Relaxed point defects in Cu2GaAlO4 (P-3m1)

Each is one defect in a periodic cell, named by the atoms that it adds and removes. Nearby atoms may have rearranged, and its site needn't be the most stable one. Unless it was free, the lattice is the bulk crystal's, which may come from another functional.

One O vacancy (Al12Cu24Ga12O47, charge +2), loosely relaxed in r2SCAN:
95
Lattice="8.7146 5.0314 0 0 10.0627 0 0 0 11.3757" pbc="T T T"
Ga 4.358 2.515 0.01
Ga 2.905 5.031 0.011
Ga 1.452 7.546 0.01
Ga 4.357 7.547 0.012
Ga 5.81 10.063 0.012
Ga 7.263 12.577 0.011
O 0 1.677 0.963
O 2.886 1.677 1.036
O 1.441 4.174 1.039
O 4.362 4.195 1.043
O 7.272 4.211 1.038
O 0 6.702 1.043
O 2.903 6.706 1.044
O 5.828 6.706 1.036
O 1.444 9.24 1.035
O 4.352 9.227 1.041
O 7.273 9.209 1.036
O 5.81 11.742 1.044
Cu 0.014 1.674 2.876
Cu 2.804 1.697 2.885
Cu 1.413 4.084 2.887
Cu 4.377 4.204 2.879
Cu 7.336 4.282 2.886
Cu 0.001 6.686 2.879
Cu 2.9 6.699 2.882
Cu 5.912 6.727 2.885
Cu 7.296 9.128 2.885
Cu 4.343 9.232 2.88
Cu 1.386 9.299 2.884
Cu 5.812 11.751 2.882
O 2.884 1.709 4.747
O 1.466 4.157 4.746
O 4.377 4.206 4.735
O 2.903 6.707 4.74
O 5.831 6.739 4.748
O 1.415 9.226 4.747
O 4.336 9.236 4.737
O 7.246 9.191 4.748
O 5.809 11.742 4.74
O 8.713 11.715 4.735
O 7.3 14.262 4.746
Al 5.822 5.04 5.663
Al 2.942 5.057 5.689
Al 1.455 7.502 5.688
Al 4.316 7.567 5.688
Al 8.712 10.047 5.663
Al 2.893 10.069 5.66
Al 5.772 10.088 5.688
Al 7.259 12.533 5.688
Al 4.398 12.599 5.688
Al 1.607 2.605 5.81
Al 7.105 7.637 5.811
Al 0 9.884 5.81
O 1.363 0.89 6.523
O -0.001 3.249 6.523
O 7.353 5.923 6.524
O 1.456 5.825 6.623
O 4.392 5.895 6.623
O 2.865 8.401 6.623
O 4.323 10.927 6.623
O 7.257 10.859 6.624
O 5.85 13.436 6.623
O 2.987 3.402 6.665
O 5.727 8.434 6.667
O 8.714 13.322 6.665
Cu 1.412 0.861 8.438
Cu 7.312 5.9 8.439
Cu 8.712 8.328 8.439
Cu 2.957 3.384 8.521
Cu 1.457 5.842 8.496
Cu 4.376 5.888 8.496
Cu 0 8.326 8.521
Cu 2.878 8.394 8.495
Cu 5.76 8.413 8.522
Cu 4.335 10.919 8.496
Cu 7.256 10.876 8.496
Cu 5.836 13.426 8.496
O 0.001 3.364 10.296
O 1.457 5.865 10.349
O 4.358 5.874 10.349
O 7.254 5.864 10.296
O 2.901 8.382 10.349
O 1.463 10.895 10.295
O 4.358 10.906 10.349
O 7.259 10.898 10.349
O 5.816 13.415 10.35
O 2.914 3.359 10.356
O 0 8.375 10.355
O 5.802 8.39 10.357
Ga 0.001 0.004 11.338
Ga 1.449 2.512 11.337
Ga 7.266 7.545 11.339
Ga -0.001 5.027 11.365
Ga 5.813 5.034 11.365
Ga 2.902 10.064 11.366

One O vacancy (Al12Cu24Ga12O47, charge +1, atomic moments summing to 0.6 μB), loosely relaxed in r2SCAN:
95
Lattice="8.7146 5.0314 0 0 10.0627 0 0 0 11.3757" pbc="T T T"
Ga 4.355 2.516 0.006
Ga 2.904 5.028 0.006
Ga 1.451 7.549 0.006
Ga 4.36 7.547 0.006
Ga 5.811 10.06 0.006
Ga 7.265 12.58 0.006
O 0 1.677 1.035
O 2.894 1.673 1.032
O 1.444 4.184 1.032
O 4.36 4.194 1.037
O 7.265 4.205 1.032
O 0 6.705 1.036
O 2.904 6.707 1.036
O 5.82 6.705 1.032
O 1.451 9.234 1.031
O 4.354 9.226 1.035
O 7.27 9.217 1.032
O 5.81 11.741 1.036
Cu 2.834 1.684 2.883
Cu 1.42 4.118 2.883
Cu 4.367 4.198 2.881
Cu 7.31 4.258 2.883
Cu 0.001 6.697 2.881
Cu 2.902 6.705 2.882
Cu 5.881 6.716 2.883
Cu 4.349 9.228 2.881
Cu 7.29 9.16 2.883
Cu 1.413 9.28 2.883
Cu 5.81 11.745 2.882
Cu 0.005 1.674 3.023
O 2.909 1.696 4.745
O 1.468 4.185 4.744
O 4.369 4.2 4.741
O 0 6.694 4.741
O 2.904 6.707 4.744
O 5.806 6.727 4.745
O 1.438 9.211 4.745
O 4.345 9.231 4.741
O 7.244 9.219 4.745
O 5.81 11.741 4.744
O 7.277 14.245 4.744
Al 1.56 2.577 5.735
Al -0.001 5.023 5.666
Al 2.928 5.05 5.689
Al 5.816 5.035 5.665
Al 1.456 7.517 5.689
Al 4.329 7.559 5.689
Al 7.155 7.609 5.735
Al 0.001 9.939 5.735
Al 2.9 10.066 5.665
Al 5.786 10.081 5.689
Al 7.259 12.548 5.689
Al 4.385 12.59 5.689
O 1.381 0.879 6.535
O -0.001 3.27 6.535
O 7.335 5.912 6.535
O 2.951 3.381 6.648
O 5.834 3.368 6.629
O 1.452 5.842 6.63
O 4.38 5.883 6.629
O 0 8.332 6.648
O 2.882 8.397 6.63
O 5.763 8.412 6.648
O 4.336 10.915 6.63
O 7.262 10.875 6.63
Cu 1.407 0.864 8.444
Cu 7.309 5.899 8.445
Cu 8.712 8.33 8.445
Cu 2.93 3.369 8.507
Cu 5.827 3.365 8.495
Cu 1.452 5.85 8.495
Cu 4.373 5.879 8.494
Cu 0 8.357 8.507
Cu 2.889 8.393 8.495
Cu 5.786 8.399 8.507
Cu 4.342 10.91 8.495
Cu 7.262 10.883 8.495
O 0.001 3.353 10.311
O 2.906 3.355 10.35
O 1.455 5.868 10.346
O 4.357 5.872 10.346
O 7.263 5.87 10.311
O 0 8.384 10.349
O 2.904 8.383 10.346
O 5.81 8.385 10.35
O 1.453 10.901 10.311
O 4.359 10.904 10.346
O 7.26 10.901 10.346
O 5.813 13.416 10.346
Ga 0.001 0.011 11.37
Ga 1.444 2.509 11.369
Ga 0 5.027 11.365
Ga 5.813 5.033 11.365
Ga 7.272 7.542 11.37
Ga 2.902 10.064 11.365

One Ga vacancy (Al12Cu24Ga11O48, charge -3), relaxed in r2SCAN:
95
Lattice="8.7146 5.0314 0 0 10.0627 0 0 0 11.3757" pbc="T T T"
Ga 2.904 5.033 -0.001
O 2.921 1.69 1.044
O 1.461 4.2 1.026
O 4.348 4.2 1.026
O 2.902 6.701 1.025
O 5.791 6.721 1.044
O 4.364 9.232 1.026
O 7.252 9.231 1.026
O 5.808 11.73 1.026
O 8.713 11.72 1.043
O 0 1.821 1.102
O 7.138 4.123 1.102
O 1.574 9.155 1.102
Cu 0.001 1.723 2.886
Cu 2.907 1.683 2.878
Cu 1.45 4.187 2.87
Cu 4.367 4.198 2.87
Cu 7.225 4.171 2.886
Cu 2.897 6.719 2.87
Cu 5.807 6.713 2.878
Cu 1.489 9.205 2.885
Cu 4.346 9.229 2.87
Cu 7.266 9.216 2.87
Cu 5.815 11.749 2.87
Cu 8.713 11.74 2.877
O 2.908 1.682 4.747
O 1.454 4.195 4.746
O 4.358 4.196 4.747
O 0 6.707 4.747
O 2.905 6.71 4.746
O 5.807 6.712 4.747
O 4.358 9.227 4.747
O 7.262 9.226 4.746
O 5.81 11.741 4.746
O 0.001 1.679 4.753
O 7.263 4.195 4.752
O 1.453 9.226 4.752
Al 0.001 0.002 5.685
Al 1.453 2.516 5.686
Al 4.357 2.517 5.686
Al 0.001 5.035 5.686
Al 2.906 5.033 5.686
Al 5.813 5.034 5.686
Al 4.359 7.548 5.686
Al 7.264 7.547 5.686
Al 1.452 7.551 5.686
Al 2.904 10.066 5.686
Al 5.811 10.064 5.686
Al 7.265 12.582 5.685
O 1.453 0.84 6.619
O 0.002 3.36 6.622
O 2.906 3.357 6.627
O 5.808 3.354 6.622
O 1.455 5.872 6.626
O 4.358 5.871 6.627
O 7.265 5.871 6.619
O 0.001 8.388 6.618
O 2.91 8.385 6.622
O 5.812 8.388 6.627
O 4.359 10.902 6.627
O 7.262 10.903 6.627
Cu 1.488 0.863 8.485
Cu 0.003 3.361 8.492
Cu 2.899 3.351 8.503
Cu 5.808 3.354 8.492
Cu 1.449 5.881 8.503
Cu 4.368 5.869 8.503
Cu 7.228 5.891 8.485
Cu 2.908 8.386 8.492
Cu 5.818 8.38 8.503
Cu 4.348 10.902 8.504
Cu 7.265 10.911 8.503
Cu 8.713 13.377 8.485
O 1.575 0.913 10.269
O 5.79 3.345 10.326
O 0 3.378 10.325
O 2.905 3.367 10.347
O 1.461 5.868 10.347
O 4.349 5.866 10.347
O 7.137 5.944 10.27
O 2.923 8.376 10.325
O 5.811 8.396 10.348
O 4.365 10.897 10.347
O 7.253 10.897 10.348
O 8.713 13.275 10.269
Ga 1.399 2.428 11.373
Ga 4.357 2.517 11.374
Ga 0 5.032 11.374
Ga 5.913 5.031 11.374
Ga 4.356 7.549 11.374
Ga 7.315 7.459 11.374
Ga 1.4 7.64 11.374
Ga 2.799 10.063 11.374
Ga 5.808 10.064 11.374
Ga 7.312 12.67 11.373

One Ga vacancy (Al12Cu24Ga11O48, charge -2, atomic moments summing to 1.1 μB), relaxed in r2SCAN:
95
Lattice="8.7146 5.0314 0 0 10.0627 0 0 0 11.3757" pbc="T T T"
Ga 1.402 7.639 -0.001
Ga 2.8 10.061 -0.001
O 2.92 1.69 1.045
O 1.462 4.197 1.028
O 4.352 4.199 1.028
O 2.902 6.701 1.027
O 5.793 6.719 1.045
O 4.363 9.233 1.027
O 7.254 9.228 1.028
O 5.81 11.732 1.028
O 8.712 11.721 1.044
O 0.001 1.817 1.104
O 7.144 4.124 1.103
O 1.57 9.157 1.103
Cu 0.001 1.736 2.884
Cu 2.909 1.683 2.877
Cu 1.45 4.185 2.871
Cu 4.37 4.198 2.87
Cu 0 6.703 2.878
Cu 2.899 6.72 2.871
Cu 5.803 6.715 2.878
Cu 1.496 9.198 2.885
Cu 4.346 9.227 2.871
Cu 7.266 9.214 2.871
Cu 5.816 11.749 2.871
Cu 7.214 14.226 2.883
O 0 1.68 4.749
O 2.907 1.682 4.745
O 1.454 4.195 4.745
O 4.358 4.195 4.745
O 7.262 4.195 4.748
O -0.001 6.709 4.745
O 2.905 6.711 4.746
O 5.808 6.712 4.745
O 4.357 9.228 4.746
O 7.263 9.226 4.745
O 5.81 11.742 4.745
O 1.451 9.228 4.751
Al 0.001 0.002 5.685
Al 1.453 2.517 5.686
Al 4.357 2.518 5.686
Al 0.001 5.035 5.686
Al 2.906 5.035 5.686
Al 5.812 5.035 5.687
Al 4.359 7.549 5.686
Al 7.262 7.548 5.687
Al 1.452 7.55 5.685
Al 2.904 10.065 5.685
Al 5.81 10.064 5.686
Al 7.265 12.581 5.686
O 1.454 0.841 6.624
O 0.003 3.359 6.624
O 2.906 3.357 6.629
O 5.81 3.355 6.624
O 1.454 5.872 6.628
O 4.359 5.87 6.628
O 7.267 5.87 6.62
O 0.001 8.388 6.623
O 2.908 8.386 6.624
O 5.812 8.388 6.628
O 4.358 10.903 6.628
O 7.262 10.903 6.628
Cu 1.5 0.872 8.488
Cu 0.001 3.366 8.492
Cu 2.898 3.351 8.503
Cu 5.805 3.354 8.492
Cu 1.449 5.884 8.502
Cu 4.368 5.871 8.502
Cu 7.219 5.899 8.485
Cu 2.912 8.383 8.492
Cu 5.816 8.379 8.502
Cu 4.345 10.901 8.503
Cu 7.265 10.913 8.503
Cu 8.714 13.363 8.487
O 1.569 0.91 10.268
O 5.792 3.344 10.324
O 0.001 3.376 10.324
O 2.903 3.364 10.345
O 1.459 5.869 10.345
O 4.35 5.864 10.346
O 7.141 5.94 10.268
O 2.921 8.377 10.323
O 5.811 8.396 10.346
O 4.361 10.898 10.345
O 7.252 10.9 10.345
O 8.712 13.279 10.267
Ga 1.399 2.431 11.373
Ga 4.358 2.517 11.374
Ga -0.001 5.031 11.374
Ga 2.905 5.034 11.374
Ga 5.913 5.033 11.372
Ga 4.355 7.549 11.374
Ga 7.314 7.459 11.372
Ga 5.808 10.062 11.374
Ga 7.311 12.668 11.373

One interstitial O atom (Al12Cu24Ga12O49, charge -2), loosely relaxed in r2SCAN:
97
Lattice="8.7146 5.0314 0 0 10.0627 0 0 0 11.3757" pbc="T T T"
Ga 4.352 2.513 0.028
Ga 0 5.037 0.029
Ga 2.906 5.032 0.022
Ga 4.362 7.544 0.031
Ga 5.811 10.064 0.023
Ga 0.001 0.001 0.068
O -0.001 1.728 0.983
O 2.895 1.673 1.028
O 1.457 4.199 1.031
O 4.352 4.193 1.032
O 7.219 4.169 0.985
O 0 6.72 1.028
O 2.907 6.701 1.033
O 5.819 6.704 1.029
O 1.497 9.199 0.982
O 4.365 9.227 1.032
O 7.259 9.23 1.032
O 5.807 11.735 1.032
Cu 2.892 1.678 2.892
Cu 7.051 4.074 2.877
Cu 1.418 4.151 2.902
Cu 4.411 4.178 2.903
Cu 5.819 6.704 2.894
Cu 2.888 6.756 2.903
Cu 8.712 6.955 2.876
Cu 1.675 9.09 2.876
Cu 4.306 9.217 2.902
Cu 7.303 9.186 2.902
Cu 5.828 11.794 2.902
Cu 8.712 11.754 2.893
O 0.012 10.059 3.221
O 2.917 1.686 4.753
O 7.098 4.1 4.798
O 1.461 4.213 4.774
O 4.337 4.189 4.775
O -0.001 6.695 4.755
O 2.919 6.69 4.776
O 5.799 6.716 4.756
O 8.712 6.902 4.796
O 1.625 9.123 4.799
O 4.38 9.223 4.775
O 7.255 9.246 4.774
O 5.797 11.724 4.775
Al 0.007 10.063 5.08
Al 1.45 2.526 5.738
Al 4.35 2.511 5.695
Al 0.001 5.04 5.694
Al 2.906 5.031 5.693
Al 5.803 5.024 5.741
Al 1.464 7.543 5.742
Al 4.366 7.543 5.694
Al 7.265 7.559 5.741
Al 2.914 10.056 5.739
Al 5.811 10.063 5.692
Al 7.253 12.576 5.739
O 1.49 0.86 6.61
O 7.223 5.894 6.613
O 0.001 8.339 6.613
O 0.003 3.414 6.688
O 2.903 3.361 6.653
O 1.46 5.868 6.653
O 4.354 5.864 6.653
O 2.96 8.355 6.69
O 5.813 8.393 6.654
O 4.362 10.896 6.653
O 7.256 10.9 6.653
O 5.76 13.387 6.688
Cu 1.407 0.814 8.456
Cu 5.761 3.326 8.513
Cu 0.004 3.413 8.512
Cu 2.912 3.362 8.502
Cu 7.306 5.845 8.458
Cu 1.454 5.859 8.502
Cu 4.349 5.875 8.502
Cu 2.96 8.356 8.514
Cu 5.802 8.393 8.502
Cu 4.367 10.906 8.502
Cu 7.262 10.892 8.502
Cu 8.714 13.468 8.458
O 1.447 0.836 10.323
O 5.782 3.338 10.342
O 0.001 3.388 10.342
O 7.269 5.866 10.324
O 0 8.394 10.325
O 2.936 8.369 10.343
O 2.906 3.357 10.352
O 1.454 5.869 10.352
O 4.358 5.87 10.352
O 5.81 8.387 10.353
O 4.359 10.901 10.352
O 7.262 10.901 10.352
Ga 1.449 2.516 11.358
Ga 5.812 5.029 11.358
Ga 7.266 7.548 11.357
Ga 1.455 7.55 11.357
Ga 2.904 10.06 11.358
Ga 7.26 12.582 11.359

One interstitial O atom (Al12Cu24Ga12O49, charge -1, atomic moments summing to 1 μB), loosely relaxed in r2SCAN:
97
Lattice="8.7146 5.0314 0 0 10.0627 0 0 0 11.3757" pbc="T T T"
Ga 0.002 5.032 0.028
Ga 2.908 5.031 0.021
Ga 4.361 7.544 0.024
Ga 0.004 10.059 0.042
Ga 5.81 10.059 0.022
Ga 4.357 12.575 0.026
O 0.007 1.718 1.001
O 1.459 4.191 1.047
O 4.359 4.191 1.045
O 0.002 6.714 1.033
O 2.908 6.7 1.036
O 5.821 6.701 1.031
O 1.483 9.203 0.992
O 4.364 9.223 1.038
O 7.263 9.222 1.047
O 2.9 11.733 1.033
O 5.812 11.733 1.043
O 7.234 14.228 0.999
Cu 0.033 1.927 2.89
Cu 1.452 4.18 2.905
Cu 4.376 4.185 2.903
Cu 0.004 6.699 2.893
Cu 5.782 6.722 2.891
Cu 2.887 6.76 2.902
Cu 1.596 9.119 2.879
Cu 4.307 9.21 2.902
Cu 7.275 9.226 2.904
Cu 2.925 11.742 2.892
Cu 5.822 11.764 2.904
Cu 7.089 14.11 2.886
O 8.629 5.117 3.241
O 2.917 1.686 4.75
O 5.804 6.714 4.748
O 0.018 1.894 4.78
O 1.466 4.221 4.767
O 4.339 4.188 4.765
O 2.92 6.693 4.771
O 1.588 9.139 4.779
O 4.377 9.219 4.769
O 7.256 9.248 4.766
O 5.793 11.718 4.768
O 8.714 11.724 4.752
O 7.103 14.138 4.779
Al 8.703 5.047 5.252
Al 1.461 2.538 5.735
Al 0.003 5.044 5.701
Al 2.909 5.038 5.699
Al 5.802 5.018 5.721
Al 1.463 7.547 5.726
Al 4.366 7.542 5.695
Al 7.267 7.567 5.724
Al 2.908 10.052 5.721
Al 5.806 10.061 5.699
Al 4.35 12.571 5.699
Al 7.251 12.565 5.735
O 1.454 0.845 6.585
O 7.275 5.866 6.568
O 5.819 8.384 6.65
O 8.712 13.406 6.594
O 0.003 3.412 6.682
O 2.906 3.361 6.652
O 1.46 5.875 6.653
O 4.367 5.863 6.65
O 2.949 8.361 6.675
O 4.353 10.893 6.651
O 7.256 10.9 6.654
O 5.765 13.389 6.68
Cu 7.324 5.836 8.439
Cu 0.002 8.434 8.45
Cu 1.408 10.873 8.446
Cu 0.003 3.405 8.513
Cu 2.915 3.358 8.505
Cu 1.455 5.864 8.504
Cu 4.364 5.869 8.503
Cu 2.948 8.361 8.506
Cu 5.811 8.383 8.503
Cu 4.358 10.9 8.503
Cu 7.264 10.89 8.506
Cu 5.768 13.391 8.511
O 0.003 3.379 10.348
O 7.273 5.863 10.32
O 0.002 8.386 10.32
O 2.932 8.369 10.341
O 1.451 10.898 10.32
O 5.789 13.401 10.346
O 2.909 3.356 10.358
O 1.455 5.864 10.357
O 4.361 5.865 10.355
O 5.815 8.384 10.356
O 4.361 10.9 10.356
O 7.263 10.895 10.358
Ga 1.453 2.513 11.357
Ga 5.816 5.025 11.36
Ga 1.458 7.55 11.36
Ga 7.269 7.544 11.36
Ga 2.904 10.055 11.361
Ga 7.263 12.579 11.357

One interstitial Ga atom (Al12Cu24Ga13O48, charge +3), loosely relaxed in r2SCAN:
97
Lattice="8.7146 5.0314 0 0 10.0627 0 0 0 11.3757" pbc="T T T"
Ga 2.911 5.032 0.008
Ga 5.803 5.038 0.007
Ga 4.353 7.54 0.007
Ga 5.813 10.069 0.007
Ga 8.705 10.064 0.007
Ga 7.264 12.571 0.008
O 1.45 4.164 1.021
O 4.354 4.175 1.046
O 7.286 4.208 1.021
O 0.012 6.718 1.046
O 2.89 6.716 1.048
O 5.821 6.716 1.045
O 4.332 9.238 1.022
O 7.26 9.209 1.045
O 5.794 11.747 1.049
O 0.05 1.648 1.072
O 1.453 9.288 1.076
O 2.849 11.706 1.078
Ga 1.434 0.841 2.21
Cu 1.446 4.176 2.874
Cu 4.386 4.22 2.89
Cu 7.276 4.206 2.874
Cu 2.919 6.659 2.892
Cu 5.761 6.722 2.89
Cu 4.343 9.229 2.875
Cu 7.222 9.264 2.891
Cu 8.704 11.698 2.89
Cu 5.855 11.75 2.892
Cu 8.303 6.966 2.957
Cu 1.479 8.758 2.956
Cu 3.312 11.946 2.955
O 1.451 4.183 4.72
O 4.363 4.194 4.729
O 7.27 4.198 4.72
O 0.001 6.702 4.73
O 2.904 6.7 4.73
O 5.803 6.713 4.731
O 8.686 6.726 4.747
O 1.456 9.191 4.747
O 4.349 9.228 4.722
O 7.254 9.227 4.731
O 5.815 11.744 4.73
O 2.935 11.753 4.746
Al 1.452 2.529 5.691
Al 4.374 2.524 5.722
Al 2.905 5.027 5.688
Al 5.812 5.033 5.687
Al 8.703 5.025 5.691
Al 1.452 7.528 5.723
Al 4.356 7.546 5.689
Al 7.246 7.556 5.723
Al 2.918 10.054 5.694
Al 5.808 10.064 5.69
Al 8.714 10.06 5.688
Al 7.266 12.579 5.688
O 1.452 0.838 6.59
O 2.909 3.357 6.625
O 1.453 5.857 6.625
O 4.357 5.867 6.621
O 7.256 5.87 6.625
O 2.908 8.377 6.627
O 5.8 8.39 6.625
O 8.711 8.391 6.626
O 4.365 10.902 6.626
O 7.263 10.901 6.621
O 5.821 13.422 6.625
O 8.713 13.411 6.625
Cu 1.449 0.839 8.45
Cu 2.931 3.366 8.477
Cu 1.452 5.837 8.484
Cu 4.356 5.867 8.486
Cu 7.237 5.888 8.477
Cu 0.001 8.354 8.478
Cu 2.898 8.357 8.479
Cu 5.781 8.402 8.483
Cu 8.686 8.394 8.478
Cu 4.38 10.919 8.478
Cu 7.262 10.902 8.487
Cu 5.839 13.432 8.483
O 1.452 0.839 10.335
O 2.937 3.345 10.342
O 5.841 3.373 10.346
O 1.452 5.831 10.346
O 7.25 5.902 10.341
O 0.023 8.361 10.342
O 2.88 8.36 10.343
O 5.774 8.406 10.345
O 8.68 8.379 10.342
O 4.365 10.934 10.343
O 4.355 5.869 10.358
O 7.261 10.902 10.358
Ga 1.451 2.569 11.238
Ga 8.666 5.005 11.237
Ga 2.95 10.036 11.241
Ga 4.4 2.54 11.333
Ga 1.451 7.495 11.332
Ga 7.213 7.574 11.33

One interstitial Ga atom (Al12Cu24Ga13O48, charge +2, atomic moments summing to 1 μB), loosely relaxed in r2SCAN:
97
Lattice="8.7146 5.0314 0 0 10.0627 0 0 0 11.3757" pbc="T T T"
Ga 2.907 5.032 -0.001
Ga 5.807 5.033 0.001
Ga 4.357 7.543 0
Ga 5.813 10.064 -0.001
Ga 8.712 10.063 0.001
Ga 7.262 12.575 -0.001
O 0.021 1.664 1.03
O 1.452 4.17 1.025
O 4.356 4.183 1.041
O 7.281 4.203 1.025
O 0.007 6.713 1.04
O 2.897 6.712 1.04
O 5.817 6.713 1.039
O 4.336 9.236 1.023
O 7.261 9.214 1.039
O 1.453 9.251 1.028
O 2.881 11.725 1.028
O 5.802 11.744 1.04
Ga 1.461 10.895 2.384
Cu 1.452 4.176 2.878
Cu 4.396 4.246 2.887
Cu 7.276 4.201 2.878
Cu 2.927 6.642 2.888
Cu 5.746 6.721 2.888
Cu 8.26 6.973 2.928
Cu 1.456 8.684 2.931
Cu 4.337 9.235 2.877
Cu 7.217 9.272 2.888
Cu 8.688 11.679 2.888
Cu 5.877 11.751 2.888
Cu 3.373 12.008 2.93
O 1.45 4.189 4.728
O 4.363 4.2 4.733
O 7.263 4.196 4.728
O 2.903 6.697 4.734
O 5.798 6.713 4.734
O 4.351 9.227 4.727
O 7.251 9.231 4.734
O 5.818 11.745 4.733
O 8.711 11.73 4.734
O 2.941 1.7 4.754
O 8.674 6.731 4.753
O 1.45 9.18 4.755
Al 1.451 2.525 5.682
Al 4.368 2.523 5.721
Al 2.905 5.03 5.692
Al 5.808 5.035 5.691
Al 8.705 5.027 5.682
Al 1.45 7.533 5.722
Al 4.353 7.546 5.691
Al 7.247 7.555 5.721
Al 2.911 10.059 5.682
Al 5.808 10.065 5.691
Al 8.71 10.061 5.691
Al 7.263 12.578 5.691
O 1.451 0.839 6.591
O 2.905 3.363 6.627
O 5.816 3.359 6.627
O 1.45 5.861 6.627
O 4.356 5.87 6.629
O 7.253 5.866 6.626
O 2.911 8.38 6.626
O 5.8 8.39 6.627
O 8.712 8.394 6.626
O 4.365 10.898 6.626
O 7.261 10.901 6.629
O 8.705 13.411 6.627
Cu 1.45 0.839 8.451
Cu 2.919 3.371 8.478
Cu 5.828 3.367 8.486
Cu 1.45 5.847 8.486
Cu 4.357 5.869 8.491
Cu 7.239 5.874 8.478
Cu 2.91 8.362 8.477
Cu 5.79 8.396 8.486
Cu 8.699 8.402 8.478
Cu 4.38 10.907 8.477
Cu 7.262 10.901 8.491
Cu 8.706 13.396 8.478
O 1.452 0.838 10.323
O 2.925 3.357 10.334
O 5.827 3.364 10.344
O 1.452 5.85 10.344
O 7.249 5.885 10.334
O 0.007 8.366 10.335
O 2.898 8.364 10.333
O 5.793 8.395 10.344
O 8.695 8.389 10.334
O 4.372 10.917 10.333
O 4.357 5.869 10.355
O 7.263 10.901 10.355
Ga 4.379 2.528 11.334
Ga 1.452 2.55 11.274
Ga 8.683 5.014 11.274
Ga 1.452 7.521 11.334
Ga 7.241 7.559 11.334
Ga 2.936 10.044 11.267

One interstitial Al atom (Al13Cu24Ga12O48, charge +3), loosely relaxed in r2SCAN:
97
Lattice="8.7146 5.0314 0 0 10.0627 0 0 0 11.3757" pbc="T T T"
Ga 1.459 2.527 0.015
Ga 4.359 2.516 0.026
Ga 0 5.03 0.026
Ga 2.904 5.032 0.029
Ga 5.796 5.033 0.019
Ga 1.46 7.535 0.016
Ga 4.355 7.548 0.025
Ga 7.254 7.559 0.018
Ga 2.918 10.063 0.015
Ga 5.809 10.064 0.029
Ga 7.255 12.567 0.017
O 2.876 1.661 1.045
O 0 6.741 1.045
O 5.836 6.694 1.048
O 1.448 4.19 1.059
O 4.361 4.191 1.06
O 7.24 4.181 1.111
O 2.903 6.714 1.059
O 8.713 6.735 1.112
O 1.476 9.21 1.11
O 4.351 9.223 1.058
O 7.265 9.222 1.06
O 5.81 11.745 1.06
Al 0.002 10.062 1.504
Cu 2.912 1.684 2.905
Cu 1.464 4.219 2.912
Cu 4.33 4.191 2.914
Cu 2.922 6.687 2.913
Cu 5.799 6.715 2.908
Cu 4.385 9.221 2.912
Cu 7.251 9.25 2.914
Cu 5.794 11.719 2.914
Cu 8.713 11.732 2.905
Cu 7.014 4.051 2.985
Cu 8.714 6.995 2.986
Cu 1.701 9.081 2.984
O 0 1.691 4.797
O 2.911 1.682 4.758
O 1.453 4.195 4.765
O 4.356 4.194 4.766
O 7.251 4.188 4.797
O 0 6.702 4.758
O 2.906 6.707 4.766
O 5.804 6.713 4.76
O 1.464 9.219 4.794
O 4.36 9.226 4.765
O 7.261 9.227 4.765
O 5.809 11.74 4.766
Al 0.002 0 5.718
Al 1.461 2.529 5.711
Al 4.358 2.517 5.71
Al 0 5.032 5.709
Al 2.906 5.031 5.709
Al 5.796 5.033 5.712
Al 1.46 7.536 5.709
Al 4.358 7.548 5.709
Al 7.255 7.561 5.711
Al 2.92 10.064 5.709
Al 5.811 10.063 5.709
Al 7.257 12.567 5.712
O 7.245 5.882 6.641
O 0.003 8.364 6.642
O 1.473 10.912 6.64
O 0.001 3.362 6.667
O 2.909 3.357 6.661
O 5.805 3.351 6.668
O 1.455 5.866 6.66
O 4.354 5.872 6.66
O 2.912 8.382 6.664
O 5.807 8.389 6.661
O 4.363 10.903 6.66
O 7.263 10.899 6.661
Cu 6.939 6.06 8.439
Cu 0.011 8.016 8.441
Cu 1.775 11.078 8.44
Cu 5.794 3.348 8.516
Cu 2.933 3.389 8.51
Cu 1.47 5.827 8.508
Cu 4.31 5.88 8.509
Cu 2.922 8.376 8.512
Cu 5.779 8.423 8.509
Cu 8.713 8.405 8.514
Cu 4.402 10.908 8.508
Cu 7.248 10.859 8.509
Ga 8.71 5.035 9.642
O 1.511 0.872 10.307
O 7.199 5.908 10.309
O 0.002 8.318 10.309
O 2.915 3.358 10.363
O 5.839 3.372 10.373
O 1.449 5.861 10.36
O 4.35 5.877 10.363
O 2.877 8.402 10.37
O 5.8 8.39 10.363
O 8.714 8.353 10.373
O 4.364 10.909 10.36
O 7.264 10.892 10.362
